Relaxed structures: amorphous Y70Ba30 oxide

A learned potential made each cell by melting and quenching, and DFT then relaxed it at 0 K.

A cell of the glass, with its volume free (Ba13O58Y30), relaxed in r2SCAN+rVV10:
101
Lattice="12.0676 0 0 0 12.0676 0 0 0 12.0676" pbc="T T T"
Ba 2.594 8.478 0.125
Ba 7.806 10.809 0.325
Y 3.282 4.946 0.44
Y 11.695 10.642 0.358
O 5.46 4.465 0.469
O 5.388 12.049 0.669
Y 7.569 4.832 0.848
O 7.733 7.091 0.774
Y 5.468 2.148 1.025
O 3.334 2.831 1.146
Ba 10.471 7.72 1.366
O 0.502 9.057 1.547
Ba 10.058 2.068 1.689
O 7.53 2.794 2.035
O 3.06 6.391 2.035
O 3.417 9.688 2.129
O 11.046 11.733 2.224
O 8.897 9.402 2.335
Y 4.908 11.182 2.635
Y 7.491 7.827 2.904
O 7.302 5.632 3.025
O 5.152 1.689 3.24
Ba 0.482 5.288 3.162
Ba 5.15 4.453 3.416
O 7.222 11.447 3.366
Y 3.701 7.961 3.509
Ba 1.223 10.498 3.462
O 9.967 6.623 3.595
O 10.69 3.636 3.698
O 5.676 9.006 3.657
Y 9.613 10.987 3.696
Y 7.252 1.538 3.98
O 3.446 11.768 4.135
Y 8.94 4.721 4.289
O 1.843 3.585 4.363
Y 3.233 1.872 4.474
O 9.374 0.947 4.744
O 11.048 9.695 4.828
O 4.118 6.223 4.867
O 7.212 3.535 5.064
O 7.894 8.221 5.084
O 2.512 8.908 5.068
Y 6.844 10.267 5.285
Y 9.964 7.729 5.422
O 0.726 6.129 5.63
Ba 11.793 2.201 5.683
O 6.582 0.681 6.008
O 4.065 3.222 6.04
Y 2.648 4.987 5.96
O 2.096 1.151 6.246
O 9.552 5.551 6.311
Ba 6.008 6.942 6.342
O 8.758 10.594 6.297
Ba 3.462 10.993 6.505
Y 1.441 8 6.665
Y 6.099 2.849 6.872
Y 11.082 10.461 6.9
Y 8.598 0.74 7.021
O 5.905 9.569 7.148
O 11.302 7.867 7.245
Y 11.54 5.482 7.441
O 1.134 10.068 7.557
O 10.742 0.423 7.684
O 1.358 4.097 7.676
O 2.884 6.702 7.691
O 6.078 4.857 7.933
Y 2.905 2.341 8.033
O 8.07 2.725 8.102
Y 8.288 5.084 8.174
O 8.022 7.338 8.432
Y 7.87 9.669 8.364
O 5.01 2.198 8.594
O 10.073 9.876 8.68
O 10.242 4.343 9.007
O 8.046 11.827 8.965
O 0.177 6.341 9.317
Ba 4.739 8.143 9.281
O 2.685 0.724 9.389
Y 2.171 5.48 9.474
Y 1.641 10.912 9.543
Y 11.193 8.308 9.642
Y 10.163 11.796 9.855
Ba 5.333 0.043 9.987
O 3.217 3.651 9.999
Y 5.429 3.994 9.989
O 3.521 10.04 10.001
O 6.942 9.232 10.35
Y 8.502 2.704 10.375
O 7.507 5.057 10.414
Y 7.928 7.284 10.703
O 0.66 9.305 10.71
O 3.702 6.33 10.781
O 0.17 0.004 10.857
Y 11.067 5.07 10.859
O 6.483 2.353 11.042
O 10.071 6.988 10.965
O 9.335 1.014 11.386
Ba 1.712 2.062 11.435
O 10.006 10.004 11.364
O 1.065 4.745 11.635
O 9.557 3.994 12.064

A cell of the glass, with its volume free (Ba13O58Y30), relaxed in r2SCAN+rVV10:
101
Lattice="11.9992 0 0 0 11.9992 0 0 0 11.9992" pbc="T T T"
Ba 3.41 4.179 0.326
O 7.231 5.145 0.296
Ba 6.479 7.437 0.252
O 11.921 8.492 0.266
Ba 9.564 4.264 0.432
O 10.723 1.83 0.639
O 0.3 4.889 0.621
Y 1.908 9.37 0.556
Y 6.019 1.582 0.71
O 1.852 2.054 0.814
O 4.492 11.98 0.882
O 0.744 11.35 1.226
O 9.826 10.696 1.574
Y 8.895 0.789 1.704
O 7.765 2.68 1.732
Y 0.242 3.132 1.936
Y 2.584 0.508 2.131
O 4.995 2.907 2.206
O 4.892 6.077 2.226
Ba 11.496 6.901 2.194
Y 6.539 4.505 2.266
O 1.903 7.706 2.319
O 6.27 9.079 2.416
O 2.912 10.286 2.603
O 6.844 0.187 2.678
Y 5.077 10.812 2.775
Y 11.419 11.319 2.893
O 7.739 6.235 3.081
O 10.707 4.217 3.157
O 1.724 4.171 3.336
Y 3.019 6.051 3.336
O 0.944 1.067 3.625
O 9.85 0.598 3.733
Y 6.025 7.455 3.722
O 3.951 0.915 3.917
Y 6.184 1.795 4.027
Y 2.112 8.974 4.166
O 7.109 3.749 4.376
Y 8.962 5.129 4.535
O 0.131 10.005 4.539
Ba 7.91 10.459 4.525
O 3.944 7.776 4.644
O 10.584 6.552 4.748
Y 2.934 2.905 4.814
Y 0.066 4.84 4.871
O 4.038 4.829 4.999
O 1.383 6.731 4.984
O 5.401 10.719 5.035
Y 1.051 11.966 5.52
O 7.644 0.882 5.645
Y 9.713 1.727 5.645
O 6.606 8.297 5.621
O 5.078 2.323 6.001
O 10.361 3.822 6.004
O 2.698 10.473 5.994
Y 4.186 0.2 6.135
Y 5.948 4.409 6.203
O 1.617 4.094 6.267
Ba 11.396 7.979 6.415
Y 4.611 9.013 6.426
O 2.339 1.42 6.467
O 7.911 5.458 6.463
O 11.307 0.532 6.58
Y 2.846 6.034 6.592
O 5.029 6.088 7.352
Y 7.084 7.275 7.492
O 2.854 8.037 7.499
Y 6.926 1.368 7.643
O 8.993 8.428 7.637
O 9.2 2.082 7.894
Ba 0.234 2.728 7.951
O 5.089 0.176 8.134
Y 9.014 4.35 8.139
Ba 10.017 10.823 8.053
O 6.539 3.484 8.18
Ba 3.646 3.237 8.53
O 5.569 8.656 8.517
O 2.531 5.466 8.792
O 10.702 5.614 8.875
Ba 1.618 9.806 8.862
O 7.977 11.902 8.928
O 7.823 6.099 9.28
Y 4.028 7.124 9.311
O 11.336 8.836 9.326
Y 9.587 7.476 9.466
O 1.718 1.884 9.828
Y 9.085 1.311 10.223
Ba 6.68 10.388 10.185
O 8.658 3.432 10.259
Y 6.584 4.432 10.305
O 10.778 11.845 10.349
Ba 3.776 0.451 10.371
Ba 0.724 6.347 10.458
O 4.92 5.791 10.744
O 2.72 8.232 10.75
O 5.142 2.72 10.999
O 8.694 8.846 10.983
O 1.881 11.027 10.959
Y 0.551 0.784 11.43
Y 10.476 9.945 11.627
O 7.744 0.52 11.736

A cell of the glass, with its volume free (Ba13O58Y30), relaxed in r2SCAN+rVV10:
101
Lattice="12.0056 0 0 0 12.0056 0 0 0 12.0056" pbc="T T T"
Y 1.814 0.798 0.029
O 7.3 4.936 0.327
Y 0.27 10.059 0.694
Ba 8.73 0.289 0.833
Ba 5.466 3.051 0.969
Y 11.429 3.517 1.06
O 9.314 2.988 1.207
Y 6.285 9.486 1.228
O 8.413 9.595 1.198
O 0.292 5.509 1.368
O 6.12 11.783 1.365
O 10.006 7.168 1.501
O 6.135 7.254 1.465
O 2.054 8.817 1.641
Y 8.001 6.258 1.947
O 1.385 11.994 1.972
Ba 2.568 6.29 2.099
O 10.979 10.506 2.335
O 11.911 2.508 2.832
Y 9.505 9.179 3.132
Y 11.494 0.398 3.227
O 6.79 2.212 3.199
Y 11.298 6.391 3.166
O 9.315 0.894 3.396
Y 8.908 3.081 3.399
O 5.669 9.826 3.359
Ba 3.061 10.326 3.415
Y 6.259 0.13 3.527
O 7.428 4.867 3.584
Ba 2.408 2.368 3.704
O 4.263 4.319 3.726
Ba 5.332 6.929 3.908
O 8.015 7.565 3.92
O 10.136 4.968 4.243
O 4.371 0.685 4.333
O 1.015 5.991 4.382
O 11.175 8.184 4.427
Y 6.05 3.494 4.832
O 3.146 8.08 4.84
O 8.899 10.351 4.881
O 11.527 0.302 5.331
Y 9.083 0.478 5.528
Y 8.336 5.961 5.463
Y 1.096 7.96 5.55
Ba 6.802 9.378 5.645
O 8.456 2.779 5.655
O 1.28 3.281 5.705
O 6.794 11.98 5.858
Y 11.707 4.828 6.027
Ba 3.065 5.217 5.961
O 6.232 5.37 6.118
Y 4.73 0.703 6.547
O 2.582 0.668 6.845
Y 0.535 1.532 6.822
O 5.339 2.712 6.912
Ba 10.181 9.363 6.907
O 9.689 5.313 7.108
O 0.785 6.417 7.083
O 8.097 7.664 7.116
O 0.662 9.207 7.384
O 9.882 0.944 7.503
Y 9.282 3.167 7.691
O 11.458 3.357 7.688
O 3.449 4.484 8.239
Y 5.716 4.614 8.245
Ba 2.274 10.799 8.601
Y 8.675 6.511 8.843
O 4.925 11.878 8.77
Ba 7.531 0.425 8.856
Y 0.569 7.615 8.964
O 9.399 10.557 8.974
O 0.747 1.102 9.095
O 7.83 4.34 9.062
O 5.34 6.569 9.138
Ba 5.753 9.006 9.198
Ba 3.421 2.259 9.277
O 2.712 8.079 9.418
Y 10.77 0.249 9.534
O 10.378 7.575 9.674
Y 11.886 3.596 9.822
O 9.835 2.184 9.908
Y 3.18 5.868 9.876
O 0.901 5.593 10.072
O 7.587 7.674 10.508
O 4.854 4.36 10.61
Y 9.04 9.439 10.844
O 7.264 10.723 10.767
Y 8.437 3.456 11.141
O 10.418 4.619 11.103
O 6.97 1.707 11.164
O 1.838 10.843 11.206
O 0.489 8.316 11.312
Y 5.426 11.931 11.302
Y 5.898 6.275 11.355
O 10.679 11.1 11.432
O 0.715 2.625 11.601
Y 2.822 8.759 11.558
O 4.779 9.753 11.566
Y 11.271 6.569 11.664
O 3.817 1.378 11.764
O 3.711 6.728 11.856

A cell of the glass, with its volume free (Ba13O58Y30), relaxed in r2SCAN+rVV10:
101
Lattice="12.0707 0 0 0 12.0707 0 0 0 12.0707" pbc="T T T"
O 0.959 4.306 0.149
Y 4.026 11.489 0.175
O 6.327 11.66 0.213
Y 0.572 12.016 0.283
O 9.357 4.604 0.383
O 4.491 9.296 0.838
Y 2.713 2.692 0.991
O 12.068 7.827 1.254
Y 6.786 1.37 1.432
O 6.503 3.601 1.412
Y 1.918 9.102 1.436
O 4.447 1.337 1.518
Ba 4.465 6.632 1.455
O 9.07 1.053 1.593
Y 1.166 5.99 1.601
Ba 11.239 3.004 1.753
Ba 10.254 9.546 1.844
O 1.21 1.406 1.981
O 0.381 10.687 2.092
Y 8.189 4.71 2.26
O 2.681 4.489 2.62
O 2.503 7.379 2.989
Ba 5.645 10.549 3.048
O 2.968 10.451 3.128
O 11.961 5.399 3.325
O 8.694 6.726 3.326
O 6.904 0.833 3.622
Y 1.29 12.001 3.583
Ba 4.729 3.167 3.701
O 9.295 3.455 3.678
Y 9.161 0.778 3.766
O 6.623 4.942 3.796
O 9.077 10.679 3.874
O 11.324 1.014 4.532
Y 1.897 5.397 4.533
Y 10.445 6.329 4.536
Y 3.018 8.854 4.643
Y 6.872 6.891 4.74
O 5.174 8.28 4.689
O 1.956 1.092 5.443
Y 7.795 3.902 5.451
O 1.265 10.532 5.47
O 5.035 11.252 5.532
Y 10.853 3.025 5.57
O 6.027 2.785 5.719
O 10.793 8.141 5.697
O 0.585 4.23 5.833
O 1.736 7.272 5.779
Y 9.224 9.797 5.79
Y 6.503 0.743 5.921
O 8.82 1.759 5.929
O 3.349 4.397 5.879
O 9.754 4.954 6.092
O 7.707 8.303 6.158
O 6.69 5.58 6.502
Y 0.08 0.155 6.586
Y 3.139 11.612 6.583
Y 0.515 8.857 6.658
Y 2.099 2.84 6.79
Y 5.913 9.517 6.764
O 7.624 11.028 6.751
O 3.481 9.35 6.906
Ba 4.107 6.687 7.184
O 10.52 10.939 7.226
O 11.741 2.117 7.401
O 3.823 1.462 7.457
Y 8.906 0.544 7.949
Ba 5.364 3.528 7.94
Ba 0.165 5.789 7.897
O 6.896 1.355 8.098
O 1.584 11.896 8.228
Ba 7.998 6.745 8.337
O 5.891 8.363 8.608
O 0.265 8.295 8.687
O 2.549 6.284 8.963
O 1.867 3.207 9.1
Y 3.036 1.099 9.511
O 9.703 1.87 9.515
Y 11.815 2.62 9.646
O 10.823 4.573 9.709
Ba 10.486 9.771 9.668
Ba 2.71 8.925 9.755
O 7.08 4.703 9.895
O 8.307 11.474 9.859
Y 6.344 0.568 10.061
O 4.44 11.423 10.059
O 4.867 2.213 10.194
Y 8.894 3.706 10.495
O 8.896 8.012 10.561
Y 2.368 5.09 10.701
Ba 6.685 9.302 10.88
O 7.521 2.055 11.354
Y 5.852 3.677 11.4
Y 9.418 0.6 11.486
Ba 10.678 6.575 11.484
O 2.375 1.093 11.57
O 11.38 1.656 11.579
O 2.023 10.42 11.795
O 10.712 10.97 11.828
O 3.944 4.44 11.963
O 2.428 6.953 12.038

A cell of the glass, with its volume free (Ba12O57Y30), relaxed in r2SCAN+rVV10:
99
Lattice="11.7057 0 0 0 11.7057 0 0 0 11.7057" pbc="T T T"
Y 6.386 6.578 0.083
Y 7.722 0.96 0.189
O 0.98 10.641 0.163
O 0.737 2.375 0.306
Ba 8.864 9.367 0.266
O 5.409 0.829 0.633
O 5.725 4.428 0.561
Ba 4.569 10.025 0.56
Y 2.069 0.673 0.831
O 0.189 7.879 0.971
O 9.67 11.651 1.113
Y 2.536 7.269 1.251
Y 10.656 1.808 1.402
O 8.125 6.826 1.483
O 4.844 7.318 1.53
O 3.151 2.707 1.704
Ba 8.069 4.06 1.721
Y 1.368 4.105 1.762
O 7.004 10.594 1.772
O 10.827 4.219 2.093
Y 0.321 9.872 2.151
O 2.399 9.13 2.333
O 7.632 1.669 2.395
O 0.826 0.575 2.699
Y 5.761 0.671 2.825
O 2.315 5.785 2.859
Ba 4.755 4.833 2.98
Ba 10.028 6.781 2.975
O 9.976 9.375 3.037
Y 8.791 11.345 3.149
Ba 6.63 8.424 3.15
O 3.676 11.548 3.158
O 10.106 1.52 3.578
Y 2.692 1.807 3.786
O 1.21 3.523 3.962
O 4.812 2.307 4.307
Y 10.638 3.561 4.316
O 8.661 4.51 4.402
Y 2.861 9.684 4.37
O 0.617 10.009 4.549
O 7.004 11.343 4.463
Y 11.595 0.418 4.869
Y 1.572 5.809 5.013
O 8.444 7.779 5.018
O 5.222 9.244 5.106
O 5.733 5.821 5.201
O 2.773 7.668 5.278
Y 10.37 8.98 5.382
O 9.645 11.045 5.422
Ba 8.047 1.789 5.646
O 1.786 1.314 5.682
Ba 4.761 0.045 5.908
O 11.424 4.845 5.863
Y 7.81 5.713 5.972
O 0.158 7.497 6.089
O 10.637 2.112 6.205
Y 4.752 7.467 6.181
Y 7.454 9.8 6.239
Ba 4.522 3.484 6.712
O 2.368 4.717 6.674
O 2.896 10.333 6.709
Y 0.836 2.977 6.877
Y 1.751 8.588 7.297
O 7.107 11.657 7.322
O 9.238 9.153 7.418
O 6.968 4.08 7.491
O 6.478 8.178 7.591
O 9.147 6.024 7.747
Y 11.27 6.051 7.674
O 4.39 1.236 8.003
O 3.554 7.533 8.012
Ba 10.123 11.211 8.538
O 1.103 1.615 8.563
Y 2.636 0.008 8.684
O 0.929 10.117 8.758
O 11.697 4.23 8.938
Y 8.372 7.683 8.937
O 0.978 7.136 8.991
Ba 9.157 3.391 9.137
Y 6.079 0.392 9.173
Y 5.045 8.493 9.304
Y 6.118 4.464 9.51
O 4.534 10.581 9.65
O 3.687 3.94 9.716
Y 2.869 6.111 9.689
O 5.083 6.34 9.953
Y 1.597 3.033 10.097
O 10.192 8.148 10.113
O 6.475 2.36 10.221
O 8.051 11.437 10.16
O 7.896 5.501 10.296
Y 0.725 8.837 10.518
O 6.844 8.412 10.602
O 2.944 1.282 10.674
O 2.905 8.089 10.893
Ba 10.778 5.856 11.242
Y 4.565 2.659 11.533
O 9.231 2.611 11.623
O 1.732 5.299 11.592

A cell of the glass, with its volume free (Ba13O58Y30), relaxed in r2SCAN+rVV10:
101
Lattice="11.9727 0 0 0 11.9727 0 0 0 11.9727" pbc="T T T"
Y 2.944 5.227 0.104
O 2.241 7.31 0.063
O 6.168 9.548 0.2
Ba 0.534 2.711 0.28
O 3.421 10.273 0.27
Y 5.904 4.367 0.465
Ba 4.651 1.165 0.741
O 7.916 3.705 0.731
Y 4.388 8.3 0.735
O 8.581 11.328 0.881
O 11.702 0.058 0.974
O 4.848 6.164 1.083
O 11.258 7.202 1.306
Ba 9.316 1.69 1.512
O 2.442 0.647 1.809
O 1.877 4.605 1.78
Ba 10.633 9.668 1.799
Y 7.111 10.356 2
O 4.854 3.406 2.22
O 8.213 8.434 2.314
Ba 9.435 5.754 2.44
O 11.446 2.436 2.541
O 1.126 10.141 2.84
Y 3.319 10.665 2.805
O 5.371 11.608 2.829
Ba 1.438 7.016 2.885
O 4.107 8.601 2.929
Y 0.579 0.575 2.989
Y 2.992 3.572 3.467
Ba 5.5 6.484 3.645
Ba 6.479 2.4 3.93
O 9.086 2.189 4.136
O 7.965 10.75 4.057
O 11.189 5.159 4.245
O 10.839 8.541 4.303
O 8.043 6.498 4.446
O 1.361 2.242 4.461
Y 11.156 3.024 4.594
O 3.531 5.266 4.65
Y 8.623 8.622 4.579
O 11.32 11.782 4.728
O 2.798 11.122 4.941
Y 0.625 9.803 4.99
O 4.204 2.489 5.073
Y 9.019 0.226 5.175
Ba 5.66 10.973 5.441
O 1.291 7.738 5.504
Y 11.304 6.742 5.669
O 6.798 4.147 5.82
Y 2.705 1.178 5.898
O 6.849 8.726 6.026
O 7.191 0.971 6.294
Y 4.579 4.163 6.524
Ba 3.637 8.124 6.515
O 10.277 2.07 6.64
Y 7.469 6.219 6.551
O 9.483 7.57 6.738
O 9.498 10.713 6.823
Y 11.317 0.095 7.021
O 5.324 6.203 7.004
Y 8.219 2.95 7.056
O 0.724 10.267 7.224
O 1.186 1.157 7.448
O 11.546 5.51 7.524
O 3.943 0.677 7.718
Y 8.097 9.3 7.842
O 2.682 3.804 7.901
O 8.7 4.802 8.128
O 5.429 3.086 8.282
Y 6.173 0.969 8.398
Y 1.513 5.526 8.497
Y 9.899 6.559 8.688
O 3.173 6.806 8.657
O 7.39 7.323 8.681
Y 2.168 11.539 8.672
Ba 11.662 2.769 8.826
O 3.618 9.865 8.786
O 6.874 10.79 8.902
Y 11.502 9.586 8.976
O 8.018 2.099 9.094
Y 5.49 6.378 9.228
O 11.211 11.779 9.159
Y 3.642 2.472 9.398
O 0.347 7.483 9.49
O 9.566 8.832 9.582
Y 2.564 8.372 10.057
O 5.112 0.608 10.305
O 1.189 10.097 10.27
Y 5.231 10.345 10.284
Ba 9.085 0.066 10.389
O 2.081 1.043 10.455
Y 8.567 3.939 10.455
O 4.786 8 10.515
O 1.22 4.808 10.605
O 6.769 5.372 10.703
O 9.936 5.771 10.751
O 10.252 2.605 11.005
O 4.181 3.624 11.217
Y 11.911 6.496 11.413
Ba 7.934 7.747 11.389
Y 1.555 11.447 11.941
